Relaxed structures: Fm-3m Al(111) on Pnma PdGe(011)

12 cells of Al(111) on 2 of PdGe(011), with [10-1] along [100]; the film is strained by +2.5% and −1.2% in the plane and −0.3% along its normal. The learned potential PET-MAD placed the film on the substrate, for up to three pairs of terminations. DFT then relaxed up to 6 Å on each side of the interface, with the rest of the substrate held and the rest of the film rigid, and the same atoms of each slab alone.

The interface (Al72Ge32Pd32), relaxed in r2SCAN+rVV10:
136
Lattice="5.7658 0 0 0 14.4339 0 0 0 38.4" pbc="T T F"
Ge 1.898 0.418 7.011
Ge 0.997 4.028 7.008
Ge 1.898 7.635 7.011
Ge 0.997 11.245 7.008
Pd 2.859 2.593 7.868
Pd 0.03 6.201 7.862
Pd 2.859 9.81 7.868
Pd 0.03 13.418 7.862
Pd 0.079 1.876 8.104
Pd 2.811 5.485 8.11
Pd 0.079 9.093 8.104
Pd 2.811 12.702 8.11
Ge 3.95 0.41 8.793
Ge 4.706 4.018 8.796
Ge 3.95 7.627 8.793
Ge 4.706 11.235 8.796
Ge 1.784 2.065 9.999
Ge 1.099 5.673 9.998
Ge 1.784 9.282 9.999
Ge 1.099 12.89 9.998
Pd 5.719 0.582 10.794
Pd 2.931 4.191 10.797
Pd 5.719 7.799 10.794
Pd 2.931 11.408 10.797
Pd 0.007 3.562 11.126
Pd 2.877 7.171 11.125
Pd 0.007 10.779 11.126
Pd 2.877 14.388 11.125
Ge 3.948 2.083 11.947
Ge 4.701 5.692 11.947
Ge 3.948 9.3 11.947
Ge 4.701 12.909 11.947
Ge 1.797 3.771 13.015
Ge 1.073 7.381 13.035
Ge 1.807 10.991 13.037
Ge 1.036 0.164 13.05
Pd 2.921 5.894 13.84
Pd 5.718 2.318 13.899
Pd 5.74 9.519 13.867
Pd 2.886 13.121 13.887
Pd 2.808 1.651 14.131
Pd 0.03 5.255 14.165
Pd 2.868 8.846 14.181
Pd 0.017 12.468 14.171
Ge 4.629 0.184 14.943
Ge 4.729 7.397 15.045
Ge 3.907 3.765 15.057
Ge 3.929 10.993 15.062
Ge 1.851 5.481 16.093
Ge 1.128 9.116 16.117
Ge 1.212 1.819 16.153
Ge 1.863 12.77 16.21
Pd 5.761 3.997 16.805
Pd 5.742 11.27 16.859
Pd 2.941 7.622 16.969
Pd 5.733 14.178 17.107
Pd 0.178 6.926 17.372
Pd 2.706 3.369 17.521
Pd 2.784 10.494 17.462
Pd 2.589 0.469 17.895
Ge 4.729 1.903 17.884
Ge 3.992 5.523 17.89
Ge 4.883 9.158 17.935
Ge 3.914 12.684 17.948
Al 0.8 4.507 19.258
Al 2.092 6.95 19.53
Al 0.851 14.166 19.724
Al 2.318 2.145 19.857
Al 5.044 6.938 19.948
Al 2.23 11.705 19.851
Al 0.696 9.338 20.016
Al 3.458 9.3 20.023
Al 5.228 11.767 20.013
Al 3.604 4.502 20.12
Al 3.754 14.195 20.082
Al 5.293 2.239 20.244
Al 0.808 6.132 22.134
Al 3.664 10.952 22.235
Al 2.258 13.342 22.22
Al 0.855 1.273 22.29
Al 3.676 1.368 22.294
Al 2.183 3.734 22.267
Al 5.149 3.8 22.348
Al 3.647 6.154 22.269
Al 2.213 8.508 22.293
Al 5.094 8.539 22.279
Al 0.802 10.933 22.293
Al 5.157 13.354 22.288
Al 2.24 0.555 24.58
Al 5.123 0.555 24.58
Al 0.799 2.961 24.58
Al 3.682 2.961 24.58
Al 2.24 5.367 24.58
Al 5.123 5.367 24.58
Al 0.799 7.772 24.58
Al 3.682 7.772 24.58
Al 2.24 10.178 24.58
Al 5.123 10.178 24.58
Al 0.799 12.583 24.58
Al 3.682 12.583 24.58
Al 2.24 2.159 26.871
Al 5.123 2.159 26.871
Al 0.799 4.565 26.871
Al 3.682 4.565 26.871
Al 2.24 6.97 26.871
Al 5.123 6.97 26.871
Al 0.799 9.376 26.871
Al 3.682 9.376 26.871
Al 2.24 11.781 26.871
Al 5.123 11.781 26.871
Al 0.799 14.187 26.871
Al 3.682 14.187 26.871
Al 0.8 1.376 29.156
Al 3.683 1.376 29.156
Al 2.242 3.782 29.156
Al 5.125 3.782 29.156
Al 0.8 6.187 29.156
Al 3.683 6.187 29.156
Al 2.242 8.593 29.156
Al 5.125 8.593 29.156
Al 0.8 10.999 29.156
Al 3.683 10.999 29.156
Al 2.242 13.404 29.156
Al 5.125 13.404 29.156
Al 2.238 0.582 31.466
Al 5.121 0.582 31.466
Al 0.796 2.988 31.466
Al 3.679 2.988 31.466
Al 2.238 5.393 31.466
Al 5.121 5.393 31.466
Al 0.796 7.799 31.466
Al 3.679 7.799 31.466
Al 2.238 10.205 31.466
Al 5.121 10.205 31.466
Al 0.796 12.61 31.466
Al 3.679 12.61 31.466

The strained slab of Fm-3m Al(111) alone (Al72), relaxed in r2SCAN+rVV10:
72
Lattice="5.7658 0 0 0 14.4339 0 0 0 25.6" pbc="T T F"
Al 2.229 2.114 7.003
Al 5.112 2.114 7.003
Al 0.788 4.519 7.003
Al 3.671 4.519 7.003
Al 2.229 6.925 7.003
Al 5.112 6.925 7.003
Al 0.788 9.331 7.003
Al 3.671 9.331 7.003
Al 2.229 11.736 7.003
Al 5.112 11.736 7.003
Al 0.788 14.142 7.003
Al 3.671 14.142 7.003
Al 0.787 1.331 9.345
Al 3.67 1.331 9.345
Al 2.229 3.737 9.345
Al 5.112 3.737 9.345
Al 0.787 6.143 9.345
Al 3.67 6.143 9.345
Al 2.229 8.548 9.345
Al 5.112 8.548 9.345
Al 0.787 10.954 9.345
Al 3.67 10.954 9.345
Al 2.229 13.36 9.345
Al 5.112 13.36 9.345
Al 2.229 0.558 11.655
Al 5.112 0.558 11.655
Al 0.787 2.964 11.655
Al 3.67 2.964 11.655
Al 2.229 5.37 11.655
Al 5.112 5.37 11.655
Al 0.787 7.776 11.655
Al 3.67 7.776 11.655
Al 2.229 10.181 11.655
Al 5.112 10.181 11.655
Al 0.787 12.587 11.655
Al 3.67 12.587 11.655
Al 2.229 2.162 13.946
Al 5.112 2.162 13.946
Al 0.787 4.568 13.946
Al 3.67 4.568 13.946
Al 2.229 6.974 13.946
Al 5.112 6.974 13.946
Al 0.787 9.379 13.946
Al 3.67 9.379 13.946
Al 2.229 11.785 13.946
Al 5.112 11.785 13.946
Al 0.787 14.191 13.946
Al 3.67 14.191 13.946
Al 0.789 1.379 16.231
Al 3.672 1.379 16.231
Al 2.23 3.785 16.231
Al 5.113 3.785 16.231
Al 0.789 6.191 16.231
Al 3.672 6.191 16.231
Al 2.23 8.596 16.231
Al 5.113 8.596 16.231
Al 0.789 11.002 16.231
Al 3.672 11.002 16.231
Al 2.23 13.408 16.231
Al 5.113 13.408 16.231
Al 2.226 0.585 18.541
Al 5.109 0.585 18.541
Al 0.785 2.991 18.541
Al 3.668 2.991 18.541
Al 2.226 5.397 18.541
Al 5.109 5.397 18.541
Al 0.785 7.802 18.541
Al 3.668 7.802 18.541
Al 2.226 10.208 18.541
Al 5.109 10.208 18.541
Al 0.785 12.614 18.541
Al 3.668 12.614 18.541
